Relaxed structures from a DFT study of the reaction O-H* + Ir(MeCp)(chd) → O-Ir(chd)* + MeCpH (first ligand exchange; chd = 1,3-cyclohexadiene) on α-cristobalite SiO2(101) with 4.9 single silanols per nm²

They can include metastable forms and reference structures, such as a clean host or a free molecule. Learned potentials proposed many of the starting structures, and made any amorphous part.

A slab (C12H31IrO64Si32), relaxed in r2SCAN+rVV10 with the first 40 atoms held:
140
Lattice="12.8567 0 0 -2.0524 12.6918 0 0 0 27.5" pbc="T T F"
H 7.08 2.814 6
H 3.353 5.987 6
H -0.375 9.16 6
H 8.755 12.333 6
H 1.73 0.184 6.474
H 10.859 3.357 6.474
H 7.132 6.53 6.474
H 3.405 9.703 6.474
O 5.86 1.102 7.332
O 2.133 4.275 7.332
O 11.262 7.448 7.332
O 7.535 10.621 7.332
Si 6.589 2.542 7.355
Si 2.862 5.715 7.355
Si -0.866 8.888 7.355
Si 8.264 12.061 7.355
Si 2.254 0.295 7.843
O 9.267 0.518 7.773
Si 11.383 3.467 7.843
O 5.539 3.691 7.773
Si 7.656 6.64 7.843
O 1.812 6.864 7.773
Si 3.929 9.813 7.843
O 10.941 10.037 7.773
O 0 2.816 7.898
O 9.129 5.989 7.898
O 5.402 9.162 7.898
O 1.675 12.335 7.898
Si 5.232 0.017 8.345
O 2.383 1.84 8.29
Si 1.505 3.19 8.345
O 11.512 5.013 8.29
Si 10.634 6.363 8.345
O 7.785 8.186 8.29
Si 6.907 9.536 8.345
O 4.058 11.358 8.29
O 7.806 2.577 8.414
O 4.078 5.75 8.414
O 0.351 8.923 8.414
O 9.481 12.096 8.414
Si 10.776 11.24 8.845
Si 9.107 1.72 8.851
O 10.407 2.677 8.862
Si 5.377 4.891 8.855
O 6.679 5.847 8.864
Si 1.651 8.066 8.858
O 2.954 9.02 8.864
O -0.773 12.188 8.866
O 5.264 0.63 9.836
O 1.548 3.83 9.821
O 10.655 6.998 9.829
O 6.915 10.173 9.827
O 8.933 1.143 10.347
O 10.522 10.674 10.333
O 5.186 4.314 10.354
O 1.465 7.519 10.372
O 0.099 2.142 11.216
O 9.174 5.347 11.236
O 5.455 8.512 11.243
Si 4.61 0.392 11.289
Si 0.872 3.565 11.254
Si 9.98 6.75 11.269
Si 6.245 9.929 11.27
O 1.75 11.679 11.28
O 3.592 1.611 11.594
O -0.159 4.767 11.57
O 8.98 7.965 11.617
O 5.236 11.136 11.625
Si 9.405 1.366 11.881
Si 5.651 4.519 11.893
Si 1.908 7.711 11.92
Si 11.035 10.862 11.852
O -0.359 10.203 11.995
O 10.879 0.76 12.138
O 7.126 3.917 12.144
O 9.522 2.935 12.244
O 3.386 7.122 12.184
O 5.754 6.087 12.264
O -1.664 12.418 12.261
O 5.762 0.414 12.421
Si 12.43 1.117 12.365
O 2.02 3.585 12.394
Si 8.672 4.3 12.375
O 11.14 6.737 12.401
Si 4.944 7.475 12.387
O 1.987 9.265 12.359
O 7.406 9.934 12.395
Si 1.15 10.65 12.378
Si 3.344 2.719 12.748
Si -0.395 5.866 12.737
O 8.348 0.598 12.822
O 4.601 3.733 12.843
O 0.863 6.879 12.842
Si 8.734 9.091 12.757
O 9.996 10.099 12.827
Si 5.047 12.262 12.784
O -0.18 1.82 13.819
O 8.901 4.974 13.841
O 5.191 8.155 13.848
O 1.249 11.429 13.796
H 0.733 1.792 14.141
O -0.714 5.093 14.136
H -0.786 8.848 14.088
O 2.995 1.968 14.151
H -0.419 4.176 14.208
H 9.802 4.919 14.187
H 6.102 8.144 14.175
O 8.392 8.388 14.185
O 4.872 11.581 14.239
H 3.325 1.065 14.251
H 4.964 10.626 14.316
H 8.846 7.567 14.401
H 1.091 10.908 14.615
H 3.062 9.217 14.757
C -0.964 8.986 15.147
H -1.14 11.19 15.14
H 2.331 6.587 15.182
C -1.149 10.281 15.731
H -0.548 6.97 15.761
C 2.763 9.284 15.791
C -0.904 7.931 16.125
C 2.564 6.729 16.238
H 2.793 11.483 16.198
H 3.582 6.367 16.408
Ir 0.609 9.376 16.511
C 2.454 8.166 16.624
C 2.606 10.481 16.551
H 1.883 6.112 16.825
H 9.976 7.449 16.832
C 10.917 7.853 17.228
C -1.232 10.243 17.168
H 9.664 9.57 17.731
H -1.163 11.207 17.666
C 10.705 9.243 17.841
C 2.121 8.681 17.928
C 2.192 10.108 17.865
H 11.26 7.143 17.984
H 1.986 10.787 18.677
H 1.88 8.09 18.798
H 10.915 9.228 18.913

A slab (C12H31IrO64Si32), relaxed in r2SCAN+rVV10 with the first 40 atoms held:
140
Lattice="12.8567 0 0 -2.0524 12.6918 0 0 0 27.5" pbc="T T F"
H 7.08 2.814 6
H 3.353 5.987 6
H -0.375 9.16 6
H 8.755 12.333 6
H 1.73 0.184 6.474
H 10.859 3.357 6.474
H 7.132 6.53 6.474
H 3.405 9.703 6.474
O 5.86 1.102 7.332
O 2.133 4.275 7.332
O 11.262 7.448 7.332
O 7.535 10.621 7.332
Si 6.589 2.542 7.355
Si 2.862 5.715 7.355
Si -0.866 8.888 7.355
Si 8.264 12.061 7.355
Si 2.254 0.295 7.843
O 9.267 0.518 7.773
Si 11.383 3.467 7.843
O 5.539 3.691 7.773
Si 7.656 6.64 7.843
O 1.812 6.864 7.773
Si 3.929 9.813 7.843
O 10.941 10.037 7.773
O 0 2.816 7.898
O 9.129 5.989 7.898
O 5.402 9.162 7.898
O 1.675 12.335 7.898
Si 5.232 0.017 8.345
O 2.383 1.84 8.29
Si 1.505 3.19 8.345
O 11.512 5.013 8.29
Si 10.634 6.363 8.345
O 7.785 8.186 8.29
Si 6.907 9.536 8.345
O 4.058 11.358 8.29
O 7.806 2.577 8.414
O 4.078 5.75 8.414
O 0.351 8.923 8.414
O 9.481 12.096 8.414
Si 10.777 11.241 8.843
Si 9.106 1.72 8.851
O 10.407 2.677 8.863
Si 5.373 4.89 8.851
O 6.681 5.841 8.866
Si 1.653 8.067 8.856
O 2.954 9.022 8.863
O -0.773 12.189 8.865
O 5.282 0.637 9.831
O 1.545 3.832 9.822
O 10.655 6.965 9.846
O 6.926 10.169 9.829
O 8.925 1.148 10.349
O 5.133 4.308 10.338
O 10.534 10.673 10.331
O 1.481 7.518 10.366
O 0.108 2.145 11.219
O 5.522 8.459 11.238
Si 4.632 0.38 11.282
Si 0.888 3.564 11.264
O 9.193 5.341 11.31
Si 10.025 6.731 11.313
Si 6.276 9.894 11.277
O 1.774 11.668 11.252
O 3.607 1.587 11.598
O -0.135 4.764 11.606
O 5.242 11.076 11.646
O 9.037 7.959 11.66
Si 11.068 10.868 11.842
Si 9.409 1.338 11.882
Si 5.648 4.472 11.862
Si 1.951 7.716 11.905
O 7.117 3.821 12.006
O -0.329 10.198 11.98
O 10.891 0.738 12.104
O 3.426 7.111 12.153
O -1.631 12.425 12.245
O 9.505 2.898 12.301
O 5.785 6.03 12.266
O 2.04 9.272 12.337
O 5.786 0.385 12.412
Si 12.436 1.109 12.354
O 2.048 3.564 12.39
Si 8.631 4.254 12.365
O 11.19 6.71 12.434
Si 4.988 7.429 12.377
O 7.437 9.911 12.401
Si 1.182 10.644 12.357
O 8.371 0.542 12.821
Si 3.36 2.69 12.754
O 4.627 3.694 12.849
Si -0.324 5.868 12.78
O 0.908 6.914 12.841
Si 8.781 9.101 12.779
O 10.032 10.121 12.83
Si 5.058 12.219 12.787
O -0.222 1.798 13.82
O 8.762 4.959 13.827
O 5.227 8.104 13.843
O 1.277 11.43 13.773
H -0.804 8.855 14.093
H 3.303 1.013 14.222
H 0.687 1.824 14.15
O 3.019 1.935 14.157
H -0.583 4.187 14.222
O -0.436 5.139 14.221
H 6.134 8.089 14.177
O 8.456 8.445 14.231
H 4.976 10.609 14.343
O 4.867 11.56 14.251
H 8.646 4.409 14.604
H 9.08 7.8 14.58
H 1.107 10.914 14.592
H 3.037 9.198 14.74
C -0.982 9.018 15.149
H -1.117 11.224 15.096
H 2.256 6.58 15.181
C -1.141 10.328 15.706
H -0.605 7.006 15.801
C 2.745 9.273 15.776
C -0.941 7.98 16.147
C 2.505 6.723 16.233
H 2.813 11.473 16.172
H 3.519 6.346 16.393
Ir 0.598 9.404 16.504
C 2.612 10.476 16.532
C 2.422 8.163 16.615
H 1.82 6.118 16.827
H 9.937 7.535 16.883
C -1.227 10.322 17.143
C 10.886 7.945 17.258
H -1.142 11.295 17.621
H 9.654 9.692 17.703
C 10.689 9.353 17.833
C 2.197 10.116 17.849
C 2.103 8.69 17.918
H 11.227 7.254 18.031
H 2.006 10.802 18.659
H 1.855 8.107 18.792
H 10.887 9.363 18.907

A slab (C12H31IrO64Si32), relaxed in r2SCAN+rVV10 with the first 40 atoms held:
140
Lattice="12.8567 0 0 -2.0524 12.6918 0 0 0 27.5" pbc="T T F"
H 7.08 2.814 6
H 3.353 5.987 6
H -0.375 9.16 6
H 8.755 12.333 6
H 1.73 0.184 6.474
H 10.859 3.357 6.474
H 7.132 6.53 6.474
H 3.405 9.703 6.474
O 5.86 1.102 7.332
O 2.133 4.275 7.332
O 11.262 7.448 7.332
O 7.535 10.621 7.332
Si 6.589 2.542 7.355
Si 2.862 5.715 7.355
Si -0.866 8.888 7.355
Si 8.264 12.061 7.355
Si 2.254 0.295 7.843
O 9.267 0.518 7.773
Si 11.383 3.467 7.843
O 5.539 3.691 7.773
Si 7.656 6.64 7.843
O 1.812 6.864 7.773
Si 3.929 9.813 7.843
O 10.941 10.037 7.773
O 0 2.816 7.898
O 9.129 5.989 7.898
O 5.402 9.162 7.898
O 1.675 12.335 7.898
Si 5.232 0.017 8.345
O 2.383 1.84 8.29
Si 1.505 3.19 8.345
O 11.512 5.013 8.29
Si 10.634 6.363 8.345
O 7.785 8.186 8.29
Si 6.907 9.536 8.345
O 4.058 11.358 8.29
O 7.806 2.577 8.414
O 4.078 5.75 8.414
O 0.351 8.923 8.414
O 9.481 12.096 8.414
Si 9.104 1.719 8.857
O 10.407 2.674 8.865
Si 5.373 4.892 8.851
O 6.682 5.841 8.866
Si 1.653 8.067 8.851
O 2.954 9.023 8.862
Si 10.78 11.237 8.853
O -0.775 12.193 8.863
O 5.262 0.66 9.821
O 1.508 3.837 9.823
O 10.662 6.97 9.839
O 6.948 10.175 9.822
O 5.131 4.332 10.346
O 10.589 10.656 10.349
O 8.908 1.165 10.366
O 1.475 7.504 10.352
O 0.048 2.18 11.231
O 5.517 8.471 11.217
O 1.727 11.691 11.214
Si 4.58 0.407 11.255
Si 0.841 3.596 11.27
O 9.193 5.332 11.288
Si 10.008 6.736 11.291
Si 6.276 9.903 11.256
O 3.568 1.614 11.591
O -0.164 4.805 11.633
O 8.998 7.96 11.599
O 5.235 11.096 11.574
Si 9.361 1.342 11.913
Si 5.627 4.505 11.876
Si 1.95 7.728 11.885
Si 11.056 10.875 11.885
O 7.094 3.855 12.036
O 3.422 7.118 12.135
O -0.327 10.272 12.141
O 10.841 0.75 12.151
O -1.693 12.445 12.242
O 9.444 2.898 12.349
O 5.774 6.061 12.294
O 2.069 9.297 12.259
O 5.739 0.398 12.385
Si 12.391 1.136 12.367
O 2.013 3.59 12.383
Si 8.612 4.284 12.374
O 11.153 6.744 12.428
Si 4.974 7.462 12.373
O 7.425 9.93 12.394
Si 1.218 10.662 12.365
Si 3.324 2.723 12.747
Si 4.997 12.206 12.73
O 8.321 0.51 12.838
O 4.595 3.721 12.845
Si -0.345 5.931 12.796
O 0.893 6.967 12.829
Si 8.752 9.071 12.753
O 10.008 10.089 12.836
O -0.254 1.809 13.829
O 8.767 5.046 13.807
O 5.205 8.191 13.817
O 1.438 11.372 13.82
H 0.656 1.956 14.122
O 4.645 11.433 14.123
O 2.979 1.982 14.155
H 6.108 8.158 14.165
O 8.414 8.327 14.16
H 4.9 10.501 14.163
H 2.34 11.324 14.167
H 3.255 1.063 14.252
O -0.423 5.277 14.268
H 8.8 7.453 14.294
H 11.889 4.496 14.403
H 8.125 11.611 14.462
H 8.638 4.524 14.607
H 10.553 2.792 14.892
H 10.79 12.35 15.034
H 8.293 2.34 15.06
H -1.638 10.675 15.392
C 8.194 11.359 15.509
C 10.785 11.588 15.811
C 10.204 2.962 15.915
C 8.699 2.673 16.022
H 6.07 10.923 16.09
H 10.426 4.009 16.171
H 8.131 3.569 16.325
C 9.399 11.33 16.297
C 7.111 10.967 16.367
H -1.428 11.923 16.625
H 12.046 2.026 16.674
C 10.971 2.036 16.838
H 7.451 1.177 17.049
C 8.464 1.571 17.039
Ir 10.036 0.146 17.089
C 9.045 10.896 17.612
C 7.642 10.669 17.657
C 10.537 1.872 18.205
C 9.134 1.615 18.317
H 9.736 10.778 18.432
H 7.073 10.353 18.517
H 11.199 1.83 19.061
H 8.667 1.366 19.261

A slab (C12H31IrO64Si32), relaxed in r2SCAN+rVV10 with the first 40 atoms held:
140
Lattice="12.8567 0 0 -2.0524 12.6918 0 0 0 27.5" pbc="T T F"
H 7.08 2.814 6
H 3.353 5.987 6
H -0.375 9.16 6
H 8.755 12.333 6
H 1.73 0.184 6.474
H 10.859 3.357 6.474
H 7.132 6.53 6.474
H 3.405 9.703 6.474
O 5.86 1.102 7.332
O 2.133 4.275 7.332
O 11.262 7.448 7.332
O 7.535 10.621 7.332
Si 6.589 2.542 7.355
Si 2.862 5.715 7.355
Si -0.866 8.888 7.355
Si 8.264 12.061 7.355
Si 2.254 0.294 7.843
O 9.266 0.518 7.774
Si 11.383 3.467 7.843
O 5.539 3.691 7.774
Si 7.656 6.64 7.843
O 1.812 6.864 7.774
Si 3.929 9.813 7.843
O 10.942 10.037 7.774
O 0 2.816 7.898
O 9.129 5.989 7.898
O 5.402 9.162 7.898
O 1.675 12.335 7.898
Si 5.232 0.017 8.345
O 2.383 1.84 8.29
Si 1.505 3.19 8.345
O 11.512 5.013 8.29
Si 10.634 6.363 8.345
O 7.785 8.186 8.29
Si 6.907 9.536 8.345
O 4.058 11.358 8.29
O 7.806 2.577 8.414
O 4.078 5.75 8.414
O 0.351 8.923 8.414
O 9.48 12.096 8.414
Si 10.778 11.242 8.839
Si 9.107 1.718 8.851
O 10.407 2.677 8.862
Si 5.376 4.89 8.855
O 6.679 5.846 8.865
Si 1.651 8.066 8.857
O 2.954 9.02 8.864
O -0.772 12.19 8.865
O 5.267 0.633 9.835
O 1.555 3.839 9.818
O 10.637 6.989 9.837
O 6.923 10.162 9.833
O 8.935 1.123 10.34
O 5.175 4.311 10.35
O 10.539 10.672 10.325
O 1.461 7.516 10.368
O 0.094 2.162 11.202
O 5.46 8.499 11.245
Si 4.626 0.394 11.293
Si 0.879 3.577 11.25
O 9.179 5.36 11.292
Si 9.986 6.761 11.296
Si 6.255 9.912 11.277
O 1.775 11.677 11.291
O 3.602 1.605 11.606
O -0.146 4.78 11.574
O 5.249 11.122 11.631
O 9.007 7.991 11.66
Si 11.07 10.886 11.832
Si 9.421 1.349 11.869
Si 5.661 4.503 11.884
Si 1.924 7.703 11.91
O -0.336 10.204 11.991
O 10.898 0.742 12.118
O 7.129 3.879 12.106
O 9.536 2.921 12.213
O 3.397 7.096 12.155
O -1.614 12.445 12.22
Si 12.445 1.122 12.344
O 5.775 6.07 12.261
O 2.015 9.256 12.349
O 5.786 0.42 12.417
O 2.027 3.583 12.39
Si 8.667 4.271 12.387
O 11.163 6.749 12.411
Si 4.953 7.451 12.378
O 7.403 9.904 12.416
Si 1.176 10.639 12.379
Si -0.376 5.874 12.744
O 8.375 0.577 12.821
Si 3.351 2.721 12.751
O 4.61 3.731 12.845
O 0.883 6.886 12.847
Si 8.772 9.135 12.786
O 10.016 10.164 12.817
Si 5.062 12.255 12.784
O -0.173 1.811 13.806
O 5.175 8.121 13.849
O 1.27 11.399 13.808
O 8.824 4.865 13.886
H 0.741 1.786 14.126
H -0.879 8.824 14.082
O 2.996 1.983 14.161
H -0.414 4.181 14.209
H 9.721 4.964 14.225
O -0.673 5.109 14.15
H 6.052 8.025 14.241
O 4.854 11.575 14.236
H 3.353 1.094 14.282
O 8.516 8.51 14.262
H 5.042 10.636 14.328
H 1.09 10.87 14.614
H 9.286 8.276 14.79
H 2.974 9.092 14.766
H 2.174 6.48 15.149
C -1.067 8.98 15.137
H -1.135 11.19 15.106
C -1.194 10.29 15.708
H -0.751 6.951 15.776
C 2.665 9.152 15.798
C -1.064 7.931 16.128
C 2.382 6.599 16.213
H 2.765 11.343 16.23
H 3.379 6.196 16.408
Ir 0.51 9.31 16.509
C 2.313 8.033 16.614
C 2.542 10.344 16.571
H 1.661 5.999 16.771
H 9.798 7.519 16.86
C -1.294 10.271 17.143
C 10.755 7.913 17.233
H -1.183 11.234 17.634
H 9.564 9.691 17.677
C 10.588 9.323 17.815
C 1.988 8.544 17.923
C 2.107 9.97 17.878
H 11.08 7.211 18.005
H 1.918 10.645 18.698
H 1.72 7.952 18.784
H 10.773 9.32 18.891

A slab (C6H23IrO64Si32), relaxed in r2SCAN+rVV10 with the first 40 atoms held:
126
Lattice="12.8567 0 0 -2.0524 12.6918 0 0 0 27.5" pbc="T T F"
H 7.08 2.814 6
H 3.353 5.987 6
H -0.375 9.16 6
H 8.755 12.333 6
H 1.73 0.184 6.474
H 10.859 3.357 6.474
H 7.132 6.53 6.474
H 3.405 9.703 6.474
O 5.86 1.102 7.332
O 2.133 4.275 7.332
O 11.262 7.448 7.332
O 7.535 10.621 7.332
Si 6.589 2.542 7.355
Si 2.862 5.715 7.355
Si -0.866 8.888 7.355
Si 8.264 12.061 7.355
Si 2.254 0.295 7.843
O 9.267 0.518 7.773
Si 11.383 3.467 7.843
O 5.539 3.691 7.773
Si 7.656 6.64 7.843
O 1.812 6.864 7.773
Si 3.929 9.813 7.843
O 10.941 10.037 7.773
O 0 2.816 7.898
O 9.129 5.989 7.898
O 5.402 9.162 7.898
O 1.675 12.335 7.898
Si 5.232 0.017 8.345
O 2.383 1.84 8.29
Si 1.505 3.19 8.345
O 11.512 5.013 8.29
Si 10.634 6.363 8.345
O 7.785 8.186 8.29
Si 6.907 9.536 8.345
O 4.058 11.358 8.29
O 7.806 2.577 8.414
O 4.078 5.75 8.414
O 0.351 8.923 8.414
O 9.481 12.096 8.414
Si 9.101 1.72 8.852
O 10.406 2.672 8.864
Si 5.376 4.889 8.861
O 6.679 5.847 8.862
Si 1.651 8.067 8.854
O 2.954 9.02 8.864
Si 10.781 11.24 8.853
O -0.774 12.193 8.864
O 5.272 0.669 9.809
O 1.535 3.825 9.825
O 10.648 6.993 9.831
O 6.923 10.171 9.828
O 8.88 1.152 10.35
O 5.177 4.33 10.362
O 1.451 7.527 10.366
O 10.603 10.675 10.361
Si 4.547 0.465 11.227
O -0.016 2.217 11.202
O 9.151 5.355 11.249
O 5.461 8.508 11.248
O 1.703 11.732 11.197
Si 0.851 3.591 11.264
Si 9.964 6.757 11.268
Si 6.24 9.929 11.263
O 3.539 1.682 11.49
O -0.13 4.842 11.57
O 8.97 7.99 11.594
O 5.216 11.137 11.586
Si 9.335 1.363 11.889
Si 5.595 4.516 11.92
Si 1.896 7.752 11.907
Si 11.029 10.926 11.903
O 10.808 0.757 12.123
O 7.083 3.939 12.175
O 3.364 7.155 12.18
O -0.352 10.349 12.22
O 9.449 2.928 12.275
O 5.705 6.087 12.306
O 2.006 9.327 12.282
O -1.728 12.495 12.26
O 5.704 0.451 12.358
Si 12.346 1.183 12.351
O 1.97 3.546 12.422
Si 8.629 4.315 12.389
O 11.114 6.76 12.408
Si 4.921 7.489 12.398
O 7.395 9.956 12.398
Si 1.204 10.719 12.354
Si -0.395 5.924 12.742
Si 8.726 9.103 12.745
Si 4.959 12.27 12.717
O 8.289 0.562 12.835
Si 3.299 2.664 12.781
O 4.547 3.717 12.847
O 0.831 6.978 12.848
O 9.978 10.127 12.842
O -0.285 1.9 13.796
O 8.88 5.007 13.848
O 5.161 8.205 13.848
O 1.515 11.462 13.801
H 2.46 11.529 14.034
O 3.102 1.8 14.087
O -0.703 5.156 14.145
O 4.554 11.532 14.12
H -0.359 4.258 14.228
H 9.789 4.954 14.175
H 6.066 8.163 14.186
O 8.405 8.37 14.164
H 0.501 1.59 14.289
H 8.729 7.468 14.277
H 4.889 10.638 14.26
H 9.992 12.285 15.008
H -1.023 10.611 15.057
Ir 2.437 0.29 15.195
C -1.01 11.493 15.695
C 10.499 12.122 15.962
H 12.126 1.543 16.247
H 9.874 11.417 16.522
C 12.724 0.76 16.713
C 1.339 1.153 16.736
C 0.031 11.547 16.673
H 0.757 10.759 16.833
H 1.553 2.187 16.995
C 2.272 0.164 17.228
H 12.377 0.675 17.749
H 3.136 0.391 17.843

A slab (C6H23IrO64Si32), relaxed in r2SCAN+rVV10 with the first 40 atoms held:
126
Lattice="12.8567 0 0 -2.0524 12.6918 0 0 0 27.5" pbc="T T F"
H 7.08 2.814 6
H 3.353 5.987 6
H -0.375 9.16 6
H 8.755 12.333 6
H 1.73 0.184 6.474
H 10.859 3.357 6.474
H 7.132 6.53 6.474
H 3.405 9.703 6.474
O 5.86 1.102 7.332
O 2.133 4.275 7.332
O 11.262 7.448 7.332
O 7.535 10.621 7.332
Si 6.589 2.542 7.355
Si 2.862 5.715 7.355
Si -0.866 8.888 7.355
Si 8.264 12.061 7.355
Si 2.254 0.295 7.843
O 9.267 0.518 7.773
Si 11.383 3.467 7.843
O 5.539 3.691 7.773
Si 7.656 6.64 7.843
O 1.812 6.864 7.773
Si 3.929 9.813 7.843
O 10.941 10.037 7.773
O 0 2.816 7.898
O 9.129 5.989 7.898
O 5.402 9.162 7.898
O 1.675 12.335 7.898
Si 5.232 0.017 8.345
O 2.383 1.84 8.29
Si 1.505 3.19 8.345
O 11.512 5.013 8.29
Si 10.634 6.363 8.345
O 7.785 8.186 8.29
Si 6.907 9.536 8.345
O 4.058 11.358 8.29
O 7.806 2.577 8.414
O 4.078 5.75 8.414
O 0.351 8.923 8.414
O 9.481 12.096 8.414
Si 9.104 1.718 8.857
O 10.407 2.674 8.865
Si 5.379 4.894 8.853
O 6.682 5.849 8.863
Si 1.649 8.065 8.853
O 2.954 9.018 8.863
Si 10.782 11.237 8.855
O -0.777 12.197 8.862
O 5.229 0.677 9.813
O 1.521 3.822 9.83
O 10.649 7 9.826
O 6.935 10.189 9.818
O 1.453 7.479 10.344
O 8.912 1.148 10.362
O 5.196 4.347 10.364
O 10.601 10.658 10.352
O 5.462 8.526 11.213
Si 6.253 9.939 11.249
O 1.715 11.726 11.247
Si 4.545 0.445 11.253
O 0.034 2.185 11.253
Si 0.834 3.594 11.267
O 9.195 5.341 11.252
Si 9.973 6.763 11.265
O 3.554 1.674 11.594
O -0.173 4.817 11.585
O 8.951 7.97 11.592
O 5.221 11.142 11.574
Si 9.37 1.351 11.905
Si 5.648 4.57 11.904
Si 1.917 7.725 11.878
Si 11.083 10.869 11.889
O 3.39 7.106 12.132
O 10.842 0.755 12.171
O 7.114 3.959 12.178
O 2.052 9.286 12.222
O -0.307 10.274 12.151
O 5.747 0.498 12.343
O 9.465 2.914 12.292
O 5.768 6.135 12.293
O -1.69 12.443 12.251
Si 12.396 1.127 12.386
O 1.978 3.615 12.413
Si 8.668 4.314 12.398
O 11.129 6.793 12.397
Si 4.926 7.51 12.365
O 7.406 9.964 12.383
Si 1.247 10.683 12.425
Si -0.398 5.936 12.738
Si 8.733 9.101 12.735
Si 4.97 12.28 12.691
O 8.318 0.541 12.847
Si 3.323 2.781 12.756
O 4.581 3.795 12.838
O 0.867 6.936 12.831
O 10.007 10.089 12.825
O 5.139 8.259 13.807
O 1.557 11.316 13.838
O -0.215 1.797 13.854
O 8.918 5.002 13.857
H 4.752 10.544 14.117
O 4.561 11.495 14.092
H 0.696 1.745 14.176
O 3.008 2.072 14.185
H 9.834 4.98 14.169
O -0.743 5.202 14.153
H 6.043 8.226 14.15
O 8.375 8.381 14.154
H -0.352 4.335 14.308
H 8.732 7.499 14.303
H 3.578 1.328 14.455
Ir 2.655 11.942 15.355
H 0.217 12.417 16.523
H 3.95 1.608 16.628
C 1.232 12.175 16.83
C 4.22 0.583 16.856
H 6.396 0.918 16.886
H 4.736 11.12 16.949
C 5.592 0.203 17.011
C 3.72 11.481 17.091
H 0.736 10.223 17.537
H 2.942 9.579 17.637
C 1.363 11.06 17.848
C 2.834 10.616 17.962
H 0.973 11.4 18.814
H 3.188 10.656 18.998

A slab (C6H23IrO64Si32), relaxed in r2SCAN+rVV10 with the first 40 atoms held:
126
Lattice="12.8567 0 0 -2.0524 12.6918 0 0 0 27.5" pbc="T T F"
H 7.08 2.814 6
H 3.353 5.987 6
H -0.375 9.16 6
H 8.755 12.333 6
H 1.73 0.184 6.474
H 10.859 3.357 6.474
H 7.132 6.53 6.474
H 3.405 9.703 6.474
O 5.86 1.102 7.332
O 2.133 4.275 7.332
O 11.262 7.448 7.332
O 7.535 10.621 7.332
Si 6.589 2.542 7.355
Si 2.862 5.715 7.355
Si -0.866 8.888 7.355
Si 8.264 12.061 7.355
Si 2.254 0.295 7.843
O 9.267 0.518 7.773
Si 11.383 3.467 7.843
O 5.539 3.691 7.773
Si 7.656 6.64 7.843
O 1.812 6.864 7.773
Si 3.929 9.813 7.843
O 10.941 10.037 7.773
O 0 2.816 7.898
O 9.129 5.989 7.898
O 5.402 9.162 7.898
O 1.675 12.335 7.898
Si 5.232 0.017 8.345
O 2.383 1.84 8.29
Si 1.505 3.19 8.345
O 11.512 5.013 8.29
Si 10.634 6.363 8.345
O 7.785 8.186 8.29
Si 6.907 9.536 8.345
O 4.058 11.358 8.29
O 7.806 2.577 8.414
O 4.078 5.75 8.414
O 0.351 8.923 8.414
O 9.481 12.096 8.414
Si 9.096 1.719 8.849
Si 1.653 8.068 8.848
O 10.407 2.667 8.866
Si 5.375 4.889 8.856
O 6.68 5.845 8.863
O 2.955 9.021 8.865
Si 10.781 11.241 8.86
O -0.773 12.193 8.862
O 5.279 0.674 9.806
O 1.546 3.801 9.838
O 10.659 6.966 9.845
O 6.937 10.174 9.824
O 8.821 1.155 10.336
O 5.159 4.326 10.351
O 1.467 7.513 10.356
O 10.611 10.703 10.38
Si 4.566 0.459 11.229
O 5.513 8.473 11.229
O 1.715 11.731 11.185
O 0.023 2.186 11.253
Si 0.89 3.557 11.289
O 9.179 5.297 11.255
Si 9.99 6.699 11.286
Si 6.27 9.906 11.262
O 3.566 1.677 11.511
O -0.097 4.809 11.597
O 8.999 7.927 11.631
O 5.228 11.09 11.601
Si 9.333 1.31 11.861
Si 5.614 4.493 11.898
Si 1.945 7.756 11.882
Si 11.041 10.923 11.931
O 10.802 0.665 11.967
O 7.094 3.874 12.094
O 3.408 7.146 12.155
O 2.041 9.327 12.249
O -0.328 10.355 12.217
O 9.471 2.866 12.296
O 5.756 6.06 12.294
Si 1.23 10.717 12.346
O 5.732 0.424 12.35
Si 12.293 1.152 12.359
Si 8.631 4.246 12.37
O 11.137 6.67 12.433
Si 4.971 7.462 12.382
O 7.433 9.927 12.387
O -1.755 12.476 12.362
O 1.994 3.514 12.461
Si -0.324 5.917 12.746
Si 4.973 12.233 12.723
O 8.314 0.511 12.835
Si 3.342 2.646 12.816
O 4.571 3.725 12.848
O 0.885 6.986 12.838
Si 8.751 9.066 12.756
O 10.015 10.071 12.852
O 12.313 1.833 13.828
O 8.816 4.941 13.838
O 5.204 8.174 13.834
O 1.567 11.431 13.794
H -0.416 2.783 13.91
H 2.511 11.461 14.038
O 3.214 1.801 14.132
O 4.563 11.505 14.129
O -0.496 5.156 14.186
H 6.11 8.142 14.169
O 8.402 8.35 14.18
H 9.605 4.696 14.328
H 8.74 7.457 14.311
H 4.912 10.619 14.282
H 0.227 5.253 14.81
H -0.904 10.677 15.21
H 10.185 12.408 15.242
Ir 2.649 0.287 15.293
C -0.82 11.555 15.85
C 10.732 12.248 16.173
H 12.531 1.701 16.329
C 0.264 11.552 16.784
H 10.112 11.592 16.794
C 0.197 0.906 16.86
C 1.687 1.195 16.87
H 0.953 10.727 16.923
H 1.971 2.216 17.12
C 2.586 0.158 17.332
H 3.48 0.342 17.916
H 12.68 0.91 17.891
